Relaxed crystal structures

BaTiOF4 (C2/c), relaxed in r2SCANh:
{"group": "C2/c", "cell": {"a": 7.529, "b": 7.418, "c": 7.319, "beta": 93.08}, "sites": [["Ba", "4e", 0, 0.4362, 0.25], ["Ti", "4a", 0, 0, 0], ["O", "4e", 0, 1.064, 0.25], ["F", "8f", 0.9444, 0.2443, 0.9376], ["F", "8f", 0.2492, 0.0523, 0.0011]]}

BaTiOF4 (C2), relaxed in r2SCANh:
{"group": "C2", "cell": {"a": 8.985, "b": 4.024, "c": 5.935, "beta": 112.62}, "sites": [["Ba", "2b", 0, 0.52, 0.5], ["Ti", "2a", 0, 0.0661, 0], ["O", "2a", 0, 0.4884, 0], ["F", "4c", 0.866, 0.0055, 0.1795], ["F", "4c", 0.1668, 0.0014, 0.3175]]}

BaTi2O3F4 (C2/m), relaxed in r2SCANh:
{"group": "C2/m", "cell": {"a": 9.291, "b": 3.883, "c": 8.137, "beta": 114.83}, "sites": [["Ba", "2c", 0, 0, 0.5], ["Ti", "4i", 0.2117, 0, 0.1136], ["O", "2a", 0, 0, 0], ["O", "4i", 0.2579, 0, 0.9006], ["F", "4i", 0.2242, 0, 0.3541], ["F", "4i", 0.4486, 0, 0.2683]]}

BaTiOF4 (Cc), relaxed in r2SCANh:
{"group": "Cc", "cell": {"a": 7.468, "b": 7.392, "c": 7.51, "beta": 92.98}, "sites": [["Ba", "4a", 0.015, 0.4427, 0.255], ["Ti", "4a", 0.0146, 0.0052, 0.0277], ["O", "4a", 0.015, 0.0689, 0.2485], ["F", "4a", 0.9608, 0.2425, 0.9406], ["F", "4a", 0.0697, 0.755, 0.0644], ["F", "4a", 0.2652, 0.0477, 0.0022], ["F", "4a", 0.765, 0.946, 1.002]]}

BaTi2O3F4 (Fmm2), relaxed in r2SCANh:
{"group": "Fmm2", "cell": {"a": 11.997, "b": 3.826, "c": 12.888}, "sites": [["Ba", "4a", 0, 0.5, 0.192], ["Ti", "8d", 0.1519, 0, -0.006], ["O", "4a", 0, 0, 0.0108], ["O", "8d", 0.3206, 0, -0.0005], ["F", "8d", 0.1464, 0, 0.1475], ["F", "8d", 0.1366, 0, 0.8509]]}

Ba3Ti3O6(BO3)2 (P31m), relaxed in r2SCANh:
{"group": "P31m", "cell": {"a": 8.74, "c": 3.871}, "sites": [["Ba", "3c", 0.598, 0, 0.51], ["Ti", "3c", 0.235, 0, 0.0338], ["B", "2b", "1/3", "2/3", -0.0024], ["O", "6d", 0.5048, 0.184, -0.0045], ["O", "3c", 0.8128, 0, 1.004], ["O", "3c", 0.2623, 0, 0.4924]]}

BaTi(CN2)F4 (C2/m), relaxed in r2SCANh:
{"group": "C2/m", "cell": {"a": 6.335, "b": 7.181, "c": 5.98, "beta": 109.56}, "sites": [["Ba", "2d", 0, 0.5, 0.5], ["Ti", "2a", 0, 0, 0], ["C", "2b", 0, 0.5, 0], ["N", "4i", 0.3073, 0, 0.9928], ["F", "8j", 0.0925, 0.1759, 0.2552]]}

Ba4Ti4(CN2)F22 (P-1), relaxed in r2SCANh:
{"group": "P-1", "cell": {"a": 4.866, "b": 6.436, "c": 15.49, "alpha": 93.44, "beta": 89.77, "gamma": 102.63}, "sites": [["Ba", "2i", 1.0102, 0.3097, 0.8459], ["Ba", "2i", 1.0056, 0.7696, 0.6253], ["Ti", "2i", 0.4844, 0.1966, 0.1338], ["Ti", "2i", 0.4967, 0.732, 0.3856], ["C", "1a", 0, 0, 0], ["N", "2i", 0.1792, 0.0821, 0.0527], ["F", "2i", 0.7844, 0.2985, 0.2153], ["F", "2i", 0.3983, 0.4691, 0.1528], ["F", "2i", 0.734, 0.329, 0.0512], ["F", "2i", 0.2476, 0.097, 0.2269], ["F", "2i", 0.5828, 0.9303, 0.1285], ["F", "2i", 0.8028, 0.8277, 0.4588], ["F", "2i", 0.1881, 0.6348, 0.3097], ["F", "2i", 0.4222, 0.0045, 0.3954], ["F", "2i", 0.5673, 0.4595, 0.3678], ["F", "2i", 0.7343, 0.8312, 0.294], ["F", "2i", 0.2571, 0.6328, 0.4741]]}

Ba2Ti2NF9 (P2/c), relaxed in r2SCANh:
{"group": "P2/c", "cell": {"a": 5.591, "b": 5.143, "c": 13.787, "beta": 89.34}, "sites": [["Ba", "4g", 0.2717, 0.2405, 0.0929], ["Ti", "4g", 0.2208, 0.1966, 0.8265], ["N", "2e", 0, 0.9481, 0.25], ["F", "2f", 0.5, 0.9591, 0.25], ["F", "4g", 0.2401, 0.0948, 0.4147], ["F", "4g", 0.2629, 0.4869, 0.2645], ["F", "4g", 0.5012, 0.305, 0.5837], ["F", "4g", 0.9825, 0.3411, 0.5786]]}

Ba2Ti2NF9 (P2), relaxed in r2SCANh:
{"group": "P2", "cell": {"a": 5.328, "b": 4.955, "c": 7.502, "beta": 94.23}, "sites": [["Ba", "1c", 0.5, 0.39, 0], ["Ba", "1d", 0.5, 0.6329, 0.5], ["Ti", "2e", -0.0018, 0.0152, 0.7732], ["N", "1a", 0, 0.134, 0], ["F", "1b", 0, 0.8608, 0.5], ["F", "2e", 0.195, 0.2978, 0.6876], ["F", "2e", 0.6901, 0.1748, 0.6827], ["F", "2e", 0.8096, 0.6925, 0.8005], ["F", "2e", 0.3073, 0.8154, 0.8078]]}

BaTiOF4 (Pc), relaxed in r2SCANh:
{"group": "Pc", "cell": {"a": 5.339, "b": 4.941, "c": 7.406, "beta": 94.33}, "sites": [["Ba", "2a", 0.5, 0.3727, 0.25], ["Ti", "2a", -0.0028, 0.0103, 0.0209], ["O", "2a", -0.004, 0.1289, 0.2406], ["F", "2a", 0.1918, 0.3006, 0.9381], ["F", "2a", 0.8102, 0.6885, 0.0529], ["F", "2a", 0.6864, 0.1725, 0.9321], ["F", "2a", 0.3082, 0.8177, 0.0601]]}

Ba2Ti2NF9 (P-1), relaxed in r2SCANh:
{"group": "P-1", "cell": {"a": 5.013, "b": 8.287, "c": 7.214, "alpha": 54.85, "beta": 94.11, "gamma": 65.93}, "sites": [["Ba", "2i", -0.0274, 0.7444, 0.5277], ["Ti", "2i", -0.0124, 0.221, -0.0046], ["N", "1a", 0, 0, 0], ["F", "1c", 0, 0.5, 0], ["F", "2i", 0.7394, 0.2204, 0.1822], ["F", "2i", 0.2394, 0.2837, 0.8094], ["F", "2i", 0.3324, 0.0189, 0.3107], ["F", "2i", 0.6402, 0.503, 0.6866]]}
